Relaxed structures from a DFT study of S substituting for Ni at the coincidence interface of Si-terminated NiSi2(111) with Ti-terminated TiN(111)

They can include metastable forms and reference structures, such as a clean host or a free molecule. Learned potentials proposed many of the starting structures, and made any amorphous part.

A periodic cell (N36Ni34SSi70Ti48), relaxed in r2SCAN with the first 45 atoms held:
189
Lattice="9.52 3.2978 0 -7.616 6.5957 0 0 0 25.4853" pbc="T T T"
N 3.16 1.16 19.832
N 0.298 1.735 19.925
N 5.089 3.35 19.925
N -3.524 4.99 19.925
N -2.553 2.259 19.969
N 7.909 2.808 19.999
N 2.236 3.923 19.963
N -0.642 4.45 19.999
N -6.387 5.575 19.963
N 4.115 6.116 19.999
N 1.256 6.656 20.042
N -1.602 7.174 19.963
Ti 4.713 1.685 20.968
Ti 1.928 2.243 20.968
Ti -4.779 6.147 20.968
Ti -0.06 0.109 21.111
Ti 3.859 4.474 21.111
Ti -1.936 5.493 21.111
Ti -0.968 2.774 21.222
Ti -3.791 3.374 21.222
Ti 6.621 3.927 21.222
Ti 0.981 4.978 21.207
Ti 2.846 7.258 21.207
Ti -0.061 7.733 21.207
Si 1.123 2.339 23.24
Si 5.199 2.334 23.24
Si -4.46 5.403 23.24
Si 2.999 5.609 23.225
Si -0.523 5.67 23.225
Si 1.291 8.69 23.225
Si -2.553 2.259 23.274
Ni 3.16 1.16 23.7
Ni -0.689 1.115 23.899
Ni -2.493 4.446 23.899
Ni 5.044 4.515 23.899
Ni 1.221 4.475 24.158
Ni 3.162 7.718 24.158
Ni -0.617 7.777 24.158
Si -0.659 3.339 24.746
Si 3.171 3.349 24.654
Si 6.956 3.378 24.746
Si -6.358 6.672 24.654
Si -2.567 6.651 24.654
Si 5.086 6.657 24.746
Si 1.256 6.656 24.872
Si 3.163 1.175 0.633
Si -0.65 1.172 0.748
Si -2.54 4.476 0.746
Si 5.059 4.484 0.747
Si 1.261 4.486 0.897
Si -0.64 7.776 0.896
Si 3.158 7.779 0.898
Ni 3.197 3.345 1.536
Ni -6.349 6.726 1.55
Ni -2.587 6.662 1.535
Ni -0.662 3.358 1.579
Ni 6.956 3.417 1.581
Ni 5.099 6.673 1.585
Ni 1.259 6.685 1.689
Si 1.272 2.303 2.346
Si 5.074 2.263 2.332
Si -4.466 5.588 2.333
Si -0.667 5.573 2.341
Si 3.183 5.56 2.329
Si 1.261 8.912 2.34
Si -2.542 2.291 2.374
Si -0.64 3.4 3.898
Si 3.194 3.373 3.871
Si 6.973 3.421 3.898
Si -6.343 6.736 3.888
Si -2.569 6.686 3.871
Si 5.083 6.694 3.902
Si 1.262 6.706 3.951
Ni -0.658 5.603 4.649
Ni 3.171 5.57 4.629
Ni 1.265 8.932 4.644
Ni -2.53 2.32 4.696
Ni 1.278 2.347 4.685
Ni 5.099 2.273 4.661
Ni -4.47 5.594 4.662
Si -0.614 1.222 5.436
Si 3.172 1.206 5.442
Si -2.549 4.529 5.446
Si 5.077 4.49 5.382
Si 3.152 7.786 5.409
Si 1.253 4.538 5.475
Si -0.616 7.797 5.455
Si -2.515 2.347 6.995
Si 5.075 2.288 7.004
Si 1.301 2.363 7.035
Si -4.454 5.638 7.008
Si 3.163 5.592 6.958
Si -0.641 5.66 6.993
Si 1.298 8.922 6.975
Ni 5.088 4.529 7.642
Ni -0.59 1.217 7.729
Ni 3.178 1.225 7.721
Ni -2.51 4.56 7.746
Ni 3.145 7.762 7.689
Ni 1.258 4.602 7.804
Ni -0.593 7.815 7.772
Si 6.938 3.425 8.435
Si 5.078 6.74 8.428
Si -0.599 3.446 8.545
Si 3.198 3.457 8.531
Si -6.305 6.677 8.616
Si -2.572 6.788 8.671
Si 1.292 6.798 8.707
Si -0.883 1.31 9.931
Si -2.486 4.534 10.037
Si 4.995 4.604 9.95
Si -0.624 7.891 10.134
Si 3.207 8.005 10.09
Si 1.241 4.757 10.18
Ni 5.081 6.75 10.649
Ni 6.853 3.518 10.678
S 2.075 1.823 10.767
Ni -0.665 3.461 10.843
Ni 3.125 3.723 10.845
Ni -2.334 6.644 10.962
Ni 1.352 7.006 11.101
Si -2.615 2.364 11.644
Si -0.499 5.65 11.668
Si 3.275 5.778 11.677
Si 1.051 9.185 11.732
Si 5.039 2.898 11.811
Si 0.249 1.534 11.934
Si -3.961 5.187 11.881
Si -4.119 7.471 11.969
Ti -3.873 3.356 13.736
Ti 6.675 3.864 13.676
Ti 0.956 5.023 13.73
Ti 0.008 7.702 13.747
Ti 1.908 2.235 13.806
Ti -0.972 2.83 13.765
Ti 3.793 4.411 13.813
Ti -1.946 5.568 13.8
Ti 2.806 7.212 13.787
Ti -0.015 0.069 13.927
Ti 4.774 1.673 13.932
Ti -4.794 6.113 13.972
N 0.628 3.367 14.944
N -2.267 3.903 14.934
N 5.388 4.981 14.918
N -1.295 1.178 14.964
N 6.38 2.249 14.975
N 3.488 2.791 14.997
N 2.524 5.564 14.958
N -0.315 6.082 14.974
N 4.403 7.724 15.001
N 1.545 8.276 15
N 1.568 0.648 15.053
N -3.192 6.62 15.058
Ti 3.159 1.174 16.231
Ti 0.296 1.728 16.21
Ti -2.562 2.248 16.164
Ti 7.907 2.803 16.199
Ti 5.082 3.366 16.191
Ti 2.21 3.909 16.181
Ti -0.646 4.447 16.168
Ti -3.504 4.977 16.216
Ti -6.379 5.539 16.227
Ti 4.108 6.101 16.181
Ti 1.259 6.645 16.21
Ti -1.586 7.184 16.206
N -0.04 0.058 17.473
N 4.771 1.71 17.457
N 1.877 2.279 17.459
N -0.982 2.809 17.464
N -3.823 3.341 17.469
N 6.652 3.915 17.468
N 3.799 4.47 17.457
N 0.94 5.006 17.466
N -1.897 5.531 17.465
N -4.78 6.086 17.466
N 2.831 7.196 17.479
N -0.006 7.741 17.477
Ti 1.556 0.605 18.693
Ti 6.361 2.26 18.739
Ti 3.48 2.825 18.69
Ti 0.606 3.383 18.736
Ti -2.231 3.904 18.749
Ti -5.107 4.428 18.743
Ti 5.378 5.008 18.746
Ti -3.172 6.642 18.695
Ti -1.287 1.157 18.75
Ti 2.519 5.562 18.771
Ti -0.321 6.103 18.774
Ti 1.567 8.294 18.779

A periodic cell (N36Ni35Si70Ti48), relaxed in r2SCAN with the first 45 atoms held:
189
Lattice="9.52 3.2978 0 -7.616 6.5957 0 0 0 25.4853" pbc="T T T"
N 3.16 1.16 19.832
N 0.298 1.735 19.925
N 5.089 3.35 19.925
N -3.524 4.99 19.925
N -2.553 2.259 19.969
N 7.909 2.808 19.999
N 2.236 3.923 19.963
N -0.642 4.45 19.999
N -6.387 5.575 19.963
N 4.115 6.116 19.999
N 1.256 6.656 20.042
N -1.602 7.174 19.963
Ti 4.713 1.685 20.968
Ti 1.928 2.243 20.968
Ti -4.779 6.147 20.968
Ti -0.06 0.109 21.111
Ti 3.859 4.474 21.111
Ti -1.936 5.493 21.111
Ti -0.968 2.774 21.222
Ti -3.791 3.374 21.222
Ti 6.621 3.927 21.222
Ti 0.981 4.978 21.207
Ti 2.846 7.258 21.207
Ti -0.061 7.733 21.207
Si 1.123 2.339 23.24
Si 5.199 2.334 23.24
Si -4.46 5.403 23.24
Si 2.999 5.609 23.225
Si -0.523 5.67 23.225
Si 1.291 8.69 23.225
Si -2.553 2.259 23.274
Ni 3.16 1.16 23.7
Ni -0.689 1.115 23.899
Ni -2.493 4.446 23.899
Ni 5.044 4.515 23.899
Ni 1.221 4.475 24.158
Ni 3.162 7.718 24.158
Ni -0.617 7.777 24.158
Si -0.659 3.339 24.746
Si 3.171 3.349 24.654
Si 6.956 3.378 24.746
Si -6.358 6.672 24.654
Si -2.567 6.651 24.654
Si 5.086 6.657 24.746
Si 1.256 6.656 24.872
Si 3.156 1.167 0.643
Si -0.66 1.157 0.757
Si -2.552 4.467 0.751
Si 5.056 4.477 0.752
Si 1.25 4.466 0.902
Si -0.652 7.756 0.905
Si 3.143 7.762 0.902
Ni 3.196 3.343 1.546
Ni -0.683 3.34 1.589
Ni 6.946 3.396 1.601
Ni -2.602 6.647 1.556
Ni -6.359 6.707 1.55
Ni 5.083 6.668 1.592
Ni 1.248 6.654 1.698
Si 1.266 2.288 2.336
Si 1.252 8.882 2.347
Si 5.059 2.246 2.367
Si -2.57 2.274 2.391
Si -4.483 5.574 2.368
Si -0.682 5.554 2.361
Si 3.176 5.551 2.364
Si -0.676 3.367 3.91
Si 3.185 3.36 3.891
Si 6.943 3.384 3.928
Si -6.367 6.703 3.891
Si -2.59 6.656 3.904
Si 5.054 6.686 3.92
Si 1.245 6.66 3.967
Ni 5.069 2.239 4.718
Ni -2.589 2.291 4.719
Ni 1.264 2.321 4.652
Ni -4.504 5.583 4.72
Ni -0.677 5.563 4.681
Ni 3.166 5.564 4.687
Ni 1.246 8.874 4.652
Si -0.644 1.188 5.372
Si 3.135 1.189 5.505
Si 5.042 4.446 5.476
Si -2.578 4.498 5.48
Si 1.248 4.499 5.494
Si -0.638 7.753 5.49
Si 3.13 7.765 5.491
Si -2.595 2.293 7.022
Si 1.263 2.313 6.993
Si -0.651 5.593 7.03
Si 3.146 5.572 7.032
Si 1.252 8.849 6.988
Si 5.038 2.236 7.077
Si -4.475 5.603 7.074
Ni -0.662 1.162 7.614
Ni 3.119 1.196 7.821
Ni 5.01 4.445 7.777
Ni -2.542 4.516 7.786
Ni 1.267 4.532 7.829
Ni -0.622 7.745 7.818
Ni 3.118 7.767 7.818
Si -0.633 3.36 8.481
Si 6.954 3.378 8.45
Si 5.066 6.676 8.491
Si -6.346 6.665 8.653
Si -2.587 6.733 8.731
Si 1.278 6.67 8.732
Si 3.137 3.327 8.752
Si -0.601 1.172 9.864
Ni 1.782 1.797 10.109
Si -2.439 4.493 10.1
Si 5.108 4.471 10.102
Si 1.371 4.463 10.232
Si -0.568 7.769 10.179
Si 3.176 7.875 10.216
Ni 7.112 3.421 10.691
Ni 5.137 6.68 10.719
Ni -0.56 3.286 10.756
Ni 3.285 3.482 11.133
Ni -2.381 6.708 11.088
Ni 1.306 6.702 11.117
Si -2.512 2.271 11.65
Si 1.409 9.011 11.649
Si 5.329 2.516 11.672
Si -0.562 5.432 11.663
Si 3.294 5.667 11.687
Si 3.137 1.091 11.771
Si -4.045 5.277 11.812
Si 0.532 1.526 11.945
Ti -0.933 2.826 13.726
Ti -3.858 3.368 13.713
Ti 6.676 3.861 13.714
Ti 0.973 5.041 13.721
Ti 0.001 7.73 13.68
Ti 3.807 4.418 13.822
Ti -1.938 5.566 13.813
Ti 2.8 7.219 13.752
Ti -0.005 0.062 13.905
Ti 4.738 1.67 13.873
Ti 1.935 2.249 13.87
Ti -4.797 6.137 13.929
N -1.289 1.178 14.945
N 0.631 3.382 14.942
N -2.25 3.9 14.912
N 5.404 4.993 14.906
N -0.311 6.096 14.945
N 6.36 2.241 14.959
N 3.509 2.806 15.012
N -5.112 4.438 14.964
N 2.542 5.566 14.957
N -3.194 6.631 15.021
N 1.545 8.275 14.984
N 1.562 0.64 15.053
Ti -2.552 2.258 16.148
Ti 3.168 1.168 16.225
Ti 0.288 1.728 16.209
Ti 7.91 2.801 16.184
Ti 5.086 3.369 16.185
Ti 2.209 3.921 16.19
Ti -0.643 4.448 16.159
Ti -3.503 4.984 16.195
Ti -6.365 5.543 16.215
Ti 4.12 6.109 16.17
Ti 1.253 6.645 16.193
Ti -1.583 7.189 16.186
N -0.039 0.056 17.464
N 4.774 1.712 17.451
N 1.88 2.277 17.455
N -0.979 2.814 17.462
N -3.818 3.346 17.46
N 6.658 3.916 17.46
N 3.804 4.476 17.454
N 0.942 5.012 17.462
N -1.898 5.536 17.454
N -4.777 6.085 17.457
N 2.833 7.197 17.468
N -0.006 7.743 17.467
Ti 1.556 0.605 18.691
Ti -1.286 1.158 18.746
Ti 6.362 2.259 18.734
Ti 3.483 2.826 18.689
Ti 0.607 3.386 18.735
Ti -2.23 3.906 18.741
Ti -5.104 4.429 18.739
Ti 5.38 5.011 18.743
Ti -3.172 6.642 18.688
Ti 2.521 5.565 18.767
Ti -0.32 6.105 18.766
Ti 1.567 8.295 18.771

A periodic cell (N36Ni34SSi70Ti48), relaxed in r2SCAN with the first 45 atoms held:
189
Lattice="9.52 3.2978 0 -7.616 6.5957 0 0 0 25.4853" pbc="T T T"
N 3.16 1.16 19.832
N 0.298 1.735 19.925
N 5.089 3.35 19.925
N -3.524 4.99 19.925
N -2.553 2.259 19.969
N 7.909 2.808 19.999
N 2.236 3.923 19.963
N -0.642 4.45 19.999
N -6.387 5.575 19.963
N 4.115 6.116 19.999
N 1.256 6.656 20.042
N -1.602 7.174 19.963
Ti 4.713 1.685 20.968
Ti 1.928 2.243 20.968
Ti -4.779 6.147 20.968
Ti -0.06 0.109 21.111
Ti 3.859 4.474 21.111
Ti -1.936 5.493 21.111
Ti -0.968 2.774 21.222
Ti -3.791 3.374 21.222
Ti 6.621 3.927 21.222
Ti 0.981 4.978 21.207
Ti 2.846 7.258 21.207
Ti -0.061 7.733 21.207
Si 1.123 2.339 23.24
Si 5.199 2.334 23.24
Si -4.46 5.403 23.24
Si 2.999 5.609 23.225
Si -0.523 5.67 23.225
Si 1.291 8.69 23.225
Si -2.553 2.259 23.274
Ni 3.16 1.16 23.7
Ni -0.689 1.115 23.899
Ni -2.493 4.446 23.899
Ni 5.044 4.515 23.899
Ni 1.221 4.475 24.158
Ni 3.162 7.718 24.158
Ni -0.617 7.777 24.158
Si -0.659 3.339 24.746
Si 3.171 3.349 24.654
Si 6.956 3.378 24.746
Si -6.358 6.672 24.654
Si -2.567 6.651 24.654
Si 5.086 6.657 24.746
Si 1.256 6.656 24.872
Si 3.154 1.183 0.636
Si -0.659 1.182 0.744
Si -2.554 4.485 0.744
Si 5.053 4.49 0.742
Si 1.246 4.492 0.896
Si -0.649 7.782 0.895
Si 3.141 7.785 0.895
Ni 3.189 3.361 1.53
Ni -6.364 6.734 1.541
Ni -2.598 6.671 1.538
Ni -0.685 3.367 1.583
Ni 6.955 3.427 1.576
Ni 5.081 6.679 1.572
Ni 1.245 6.685 1.69
Si 1.259 2.316 2.321
Si 5.067 2.28 2.319
Si -4.484 5.593 2.317
Si -0.682 5.582 2.345
Si 3.171 5.572 2.335
Si 1.249 8.914 2.334
Si -2.569 2.3 2.371
Si -0.681 3.416 3.896
Si 3.18 3.401 3.86
Si 6.96 3.441 3.89
Si -2.588 6.707 3.868
Si 5.049 6.714 3.885
Si -6.373 6.753 3.873
Si 1.24 6.712 3.95
Ni 5.094 2.308 4.639
Ni 1.253 2.377 4.645
Ni -4.506 5.615 4.636
Ni 3.155 5.594 4.645
Ni 1.248 8.928 4.642
Ni -2.591 2.338 4.696
Ni -0.682 5.616 4.664
Si -0.654 1.244 5.362
Si 3.16 1.24 5.377
Si -2.589 4.546 5.421
Si 5.038 4.501 5.437
Si 3.133 7.796 5.425
Si 1.239 4.559 5.466
Si -0.648 7.812 5.454
Si 5.061 2.337 6.985
Si -2.603 2.368 6.993
Si 1.27 2.412 6.976
Si 3.132 5.609 6.987
Si -4.473 5.653 6.963
Si -0.684 5.67 7.004
Si 1.229 8.933 6.962
Ni -0.663 1.263 7.621
Ni 3.169 1.273 7.632
Ni 5.007 4.53 7.743
Ni -2.59 4.606 7.719
Ni 3.107 7.804 7.736
Ni 1.238 4.599 7.816
Ni -0.639 7.835 7.792
Si -6.334 6.775 8.236
Si -0.681 3.458 8.409
Si 6.938 3.461 8.431
Si 5.052 6.756 8.471
Si 3.112 3.356 8.671
Si -2.641 6.832 8.675
Si 1.213 6.775 8.672
Si -0.823 1.323 9.922
Si -2.587 4.596 10.012
Si 4.943 4.55 10.068
Si 3.074 7.721 10.103
Si 1.223 4.616 10.156
Si -0.677 7.875 10.157
S -6.548 6.686 10.413
Ni -0.759 3.434 10.648
Ni 6.906 3.545 10.665
Ni 5.014 6.752 10.727
Ni 3.04 3.453 11.036
Ni -2.482 6.79 11.032
Ni 1.218 6.804 11.11
Si -2.616 2.376 11.635
Si 5.154 2.641 11.717
Si -0.65 5.536 11.676
Si 3.196 5.659 11.693
Si 0.947 2.706 11.793
Si 3.155 1.154 11.873
Si -3.949 5.273 11.903
Si 0.838 9.012 11.87
Ti -0.925 2.857 13.691
Ti -3.859 3.358 13.742
Ti 6.679 3.847 13.664
Ti 3.802 4.406 13.818
Ti 0.96 5.01 13.76
Ti -1.947 5.558 13.848
Ti 2.799 7.205 13.753
Ti -0.014 7.673 13.835
Ti 0.007 0.073 13.868
Ti 4.763 1.658 13.93
Ti 1.938 2.25 13.906
Ti -4.791 6.144 13.958
N -1.286 1.172 14.906
N -2.247 3.887 14.929
N 5.398 4.979 14.908
N 6.37 2.243 14.98
N 3.515 2.795 15.036
N 0.622 3.373 15.008
N -5.117 4.436 14.974
N 2.54 5.562 14.971
N -0.317 6.056 15.005
N 1.555 8.296 14.983
N 1.558 0.633 15.056
N -3.199 6.623 15.061
Ti -2.55 2.241 16.139
Ti 3.161 1.165 16.247
Ti 0.282 1.716 16.202
Ti 7.913 2.804 16.192
Ti 5.093 3.364 16.196
Ti 2.224 3.919 16.205
Ti -0.655 4.447 16.194
Ti -3.506 4.975 16.215
Ti -6.375 5.537 16.216
Ti 4.119 6.104 16.176
Ti 1.264 6.647 16.217
Ti -1.59 7.178 16.229
N -0.037 0.055 17.469
N 4.774 1.712 17.467
N 1.874 2.275 17.462
N -0.982 2.803 17.466
N -3.817 3.337 17.465
N 6.659 3.914 17.467
N 3.806 4.475 17.462
N 0.943 5.008 17.476
N -1.901 5.529 17.476
N -4.78 6.08 17.468
N 2.837 7.195 17.478
N -0.002 7.743 17.481
Ti 1.556 0.603 18.695
Ti -1.287 1.156 18.748
Ti 6.365 2.26 18.741
Ti 3.483 2.825 18.695
Ti 0.607 3.38 18.738
Ti -2.233 3.901 18.748
Ti -5.107 4.429 18.742
Ti 5.381 5.009 18.743
Ti -3.172 6.639 18.697
Ti 2.522 5.564 18.774
Ti -0.318 6.103 18.78
Ti 1.568 8.295 18.778

A periodic cell (N36Ni34SSi70Ti48), relaxed in r2SCAN with the first 45 atoms held:
189
Lattice="9.52 3.2978 0 -7.616 6.5957 0 0 0 25.4853" pbc="T T T"
N 3.16 1.16 19.832
N 0.298 1.735 19.925
N 5.089 3.35 19.925
N -3.524 4.99 19.925
N -2.553 2.259 19.969
N 7.909 2.808 19.999
N 2.236 3.923 19.963
N -0.642 4.45 19.999
N -6.387 5.575 19.963
N 4.115 6.116 19.999
N 1.256 6.656 20.042
N -1.602 7.174 19.963
Ti 4.713 1.685 20.968
Ti 1.928 2.243 20.968
Ti -4.779 6.147 20.968
Ti -0.06 0.109 21.111
Ti 3.859 4.474 21.111
Ti -1.936 5.493 21.111
Ti -0.968 2.774 21.222
Ti -3.791 3.374 21.222
Ti 6.621 3.927 21.222
Ti 0.981 4.978 21.207
Ti 2.846 7.258 21.207
Ti -0.061 7.733 21.207
Si 1.123 2.339 23.24
Si 5.199 2.334 23.24
Si -4.46 5.403 23.24
Si 2.999 5.609 23.225
Si -0.523 5.67 23.225
Si 1.291 8.69 23.225
Si -2.553 2.259 23.274
Ni 3.16 1.16 23.7
Ni -0.689 1.115 23.899
Ni -2.493 4.446 23.899
Ni 5.044 4.515 23.899
Ni 1.221 4.475 24.158
Ni 3.162 7.718 24.158
Ni -0.617 7.777 24.158
Si -0.659 3.339 24.746
Si 3.171 3.349 24.654
Si 6.956 3.378 24.746
Si -6.358 6.672 24.654
Si -2.567 6.651 24.654
Si 5.086 6.657 24.746
Si 1.256 6.656 24.872
Si 3.165 1.168 0.64
Si 5.063 4.476 0.75
Si -0.65 1.159 0.752
Si -2.539 4.465 0.755
Si 1.263 4.469 0.902
Si -0.638 7.76 0.904
Si 3.156 7.762 0.901
Ni -6.349 6.71 1.546
Ni -0.663 3.339 1.596
Ni 3.204 3.342 1.553
Ni 6.957 3.403 1.595
Ni -2.587 6.649 1.553
Ni 5.095 6.662 1.589
Ni 1.262 6.658 1.698
Si 1.263 8.888 2.342
Si 5.075 2.25 2.362
Si -2.554 2.278 2.393
Si 1.281 2.284 2.35
Si -4.471 5.572 2.354
Si -0.667 5.555 2.359
Si 3.189 5.551 2.365
Si -0.643 3.367 3.917
Si 3.206 3.366 3.896
Si 6.962 3.398 3.918
Si -6.351 6.706 3.884
Si -2.571 6.66 3.895
Si 5.077 6.679 3.914
Si 1.264 6.665 3.966
Ni 1.26 8.886 4.642
Ni 5.097 2.249 4.712
Ni -2.557 2.303 4.727
Ni 1.298 2.314 4.689
Ni -4.487 5.575 4.693
Ni -0.66 5.565 4.677
Ni 3.186 5.565 4.691
Si -0.623 1.194 5.383
Si 3.178 1.181 5.481
Si -2.562 4.509 5.482
Si 1.266 4.503 5.488
Si 5.069 4.461 5.473
Si -0.625 7.753 5.485
Si 3.142 7.765 5.481
Si -2.568 2.328 7.032
Si 1.308 2.318 7.025
Si -4.464 5.579 7.014
Si -0.625 5.597 7.019
Si 3.166 5.563 7.041
Si 1.243 8.857 6.952
Si 5.097 2.265 7.063
Ni -0.641 1.2 7.637
Ni 3.212 1.201 7.788
Ni -2.531 4.547 7.804
Ni 1.27 4.522 7.813
Ni 5.068 4.479 7.777
Ni -0.574 7.757 7.82
Ni 3.111 7.759 7.823
Si -0.623 3.372 8.503
Si 6.981 3.385 8.49
Si -6.507 6.632 8.499
Si 5.078 6.701 8.522
Si 3.169 3.382 8.694
Si -2.459 6.71 8.727
Si 1.267 6.633 8.766
S -4.769 6.877 9.818
Si -0.619 1.122 9.921
Si -2.459 4.492 10.106
Si 5.118 4.487 10.101
Si 1.305 4.433 10.218
Si 3.108 7.744 10.223
Si -0.564 7.782 10.204
Ni 7.097 3.397 10.739
Ni -0.641 3.266 10.753
Ni 5.111 6.668 10.759
Ni 3.25 3.499 11.032
Ni 1.231 6.626 11.161
Ni -2.292 6.754 11.253
Si 1.504 8.993 11.59
Si -2.551 2.252 11.668
Si 5.275 2.579 11.698
Si -0.582 5.335 11.726
Si 3.246 5.645 11.692
Si 3.104 1.238 11.822
Si 0.535 1.636 11.903
Si -3.896 5.2 11.912
Ti -0.012 7.728 13.648
Ti -0.936 2.839 13.719
Ti -3.858 3.359 13.747
Ti 6.656 3.867 13.733
Ti 0.982 5.045 13.75
Ti 2.794 7.222 13.745
Ti 1.92 2.252 13.837
Ti 3.802 4.406 13.814
Ti -0.015 0.07 13.877
Ti 4.742 1.66 13.891
Ti -1.939 5.56 13.854
Ti -4.79 6.142 13.905
N -1.293 1.18 14.935
N 0.626 3.383 14.947
N -2.255 3.896 14.935
N 5.393 4.985 14.921
N 1.554 0.641 15.03
N 6.354 2.238 14.96
N 3.497 2.8 15.015
N -5.117 4.445 14.966
N 2.544 5.571 14.963
N -0.307 6.104 14.953
N -3.205 6.628 15.031
N 1.543 8.281 14.965
Ti 3.157 1.163 16.223
Ti 0.284 1.728 16.199
Ti -2.552 2.254 16.16
Ti 7.908 2.799 16.174
Ti 5.081 3.369 16.194
Ti 2.207 3.92 16.188
Ti -0.646 4.446 16.174
Ti -3.511 4.988 16.207
Ti -6.372 5.547 16.202
Ti 4.113 6.108 16.173
Ti 1.248 6.654 16.192
Ti -1.586 7.19 16.194
N -0.041 0.057 17.458
N 4.768 1.711 17.452
N 1.876 2.277 17.452
N -0.979 2.811 17.464
N -3.821 3.346 17.465
N 6.656 3.913 17.461
N 3.801 4.476 17.455
N 0.942 5.014 17.463
N -1.9 5.536 17.46
N -4.784 6.086 17.458
N 2.831 7.202 17.466
N -0.006 7.745 17.468
Ti 1.554 0.605 18.688
Ti -1.287 1.158 18.746
Ti 6.362 2.259 18.734
Ti 3.48 2.826 18.687
Ti 0.606 3.384 18.734
Ti -2.231 3.906 18.745
Ti -5.107 4.431 18.739
Ti 5.378 5.011 18.745
Ti -3.174 6.643 18.69
Ti 2.52 5.565 18.767
Ti -0.32 6.106 18.768
Ti 1.566 8.296 18.77
